Relaxed structures: I4/mmm In(001) on Fm-3m LaSb(100)

2 cells of In(001) on 1 of LaSb(100), with [1-10] along [011]; the film is strained by −1.1% and −1.1% in the plane and +2.8% along its normal. The learned potential PET-MAD placed the film on the substrate, for up to three pairs of terminations. DFT then relaxed up to 6 Å on each side of the interface, with the rest of the substrate held and the rest of the film rigid, and the same atoms of each slab alone.

The interface (In10La4Sb4), relaxed in r2SCAN+rVV10:
18
Lattice="4.6235 0 0 0 4.6235 0 0 0 35.84" pbc="T T F"
Sb 4.62 0.015 6.911
La 2.312 2.329 7.072
La 0.005 0.013 10.2
Sb 2.307 2.323 10.23
Sb 0.01 0.009 13.464
La 2.32 2.322 13.471
La 0.026 0.014 16.72
Sb 2.339 2.325 16.672
In 2.356 0.019 19.408
In 0.042 2.331 19.409
In 0.068 0.018 21.754
In 2.38 2.329 21.815
In 2.419 0.021 24.223
In 0.107 2.333 24.223
In 0.107 0.015 26.607
In 2.418 2.327 26.607
In 2.418 0.019 29.005
In 0.107 2.33 29.005

The strained slab of I4/mmm In(001) alone (In10), relaxed in r2SCAN+rVV10:
10
Lattice="4.6235 0 0 0 4.6235 0 0 0 23.04" pbc="T T F"
In 2.441 0.025 6.739
In 0.129 2.337 6.739
In 0.129 0.023 9.137
In 2.441 2.335 9.137
In 2.442 0.025 11.519
In 0.131 2.336 11.519
In 0.13 0.019 13.903
In 2.442 2.33 13.903
In 2.442 0.022 16.301
In 0.13 2.334 16.301
